Relaxed crystal structures

FeCoGa (P-3m1), relaxed in r2SCAN:
{"group": "P-3m1", "cell": {"a": 4.084, "c": 4.968}, "sites": [["Fe", "1a", 0, 0, 0], ["Fe", "1b", 0, 0, 0.5], ["Co", "2d", "1/3", "2/3", 0.1831], ["Ga", "2d", "1/3", "2/3", 0.6932]]}

MgFe9Ga2 (P-3m1), relaxed in r2SCAN:
{"group": "P-3m1", "cell": {"a": 5.193, "c": 6.36}, "sites": [["Mg", "1a", 0, 0, 0], ["Ga", "2d", "1/3", "2/3", 0.3269], ["Fe", "3e", 0.5, 0, 0], ["Fe", "6i", 0.8321, 0.1679, 0.337]]}

Fe7Co2Be3 (Immm), relaxed in r2SCAN:
{"group": "Immm", "cell": {"a": 3.906, "b": 11.898, "c": 5.473}, "sites": [["Be", "2a", 0, 0, 0], ["Be", "4g", 0, 0.3408, 0], ["Fe", "2c", 0.5, 0.5, 0], ["Fe", "4h", 0, 0.3411, 0.5], ["Co", "4j", 0.5, 0, 0.253], ["Fe", "8l", 0, 0.1702, 0.2531]]}

Fe3Ga (Pm-3n), relaxed in r2SCAN:
{"group": "Pm-3n", "cell": {"a": 4.62}, "sites": [["Ga", "2a", 0, 0, 0], ["Fe", "6c", 0.25, 0, 0.5]]}

YMgFeCo3 (R3m), relaxed in r2SCAN:
{"group": "R3m", "cell": {"a": 4.998, "c": 12.21}, "sites": [["Y", "3a", 0, 0, 0], ["Mg", "3a", 0, 0, 0.2484], ["Fe", "3a", 0, 0, 0.6218], ["Co", "9b", 0.4998, 0.5002, 0.123]]}

FeCoB (Ima2), relaxed in r2SCAN:
{"group": "Ima2", "cell": {"a": 4.17, "b": 5.047, "c": 5.047}, "sites": [["B", "4a", 0, 0, 0], ["Fe", "4b", 0.25, 0.1611, 0.6606], ["Co", "4b", 0.25, 0.8306, 0.3282]]}

FeCo3BeB (C2), relaxed in r2SCAN:
{"group": "C2", "cell": {"a": 4.179, "b": 7.201, "c": 4.194, "beta": 119.73}, "sites": [["Fe", "2a", 0, 0.165, 0], ["Co", "2a", 0, 0.8408, 0], ["Co", "4c", 0.3361, 0.0102, 0.674], ["B", "2b", 0, 0.7614, 0.5], ["Be", "2b", 0, 0.2619, 0.5]]}

Fe3NiB2 (Fmm2), relaxed in r2SCAN:
{"group": "Fmm2", "cell": {"a": 4.2, "b": 7.152, "c": 7.188}, "sites": [["Ni", "4a", 0, 0, 0], ["Fe", "4a", 0, 0, 0.3344], ["Fe", "8c", 0, 0.165, 0.6711], ["B", "8b", 0.25, 0.25, 0.4216]]}

Ti2Fe3Co4Si3 (P-3m1), relaxed in r2SCAN:
{"group": "P-3m1", "cell": {"a": 3.993, "c": 9.815}, "sites": [["Fe", "1a", 0, 0, 0], ["Co", "2d", "1/3", "2/3", 0.0785], ["Si", "2d", "1/3", "2/3", 0.8335], ["Fe", "2c", 0, 0, 0.2459], ["Ti", "2d", "1/3", "2/3", 0.3301], ["Co", "2d", "1/3", "2/3", 0.5823], ["Si", "1b", 0, 0, 0.5]]}
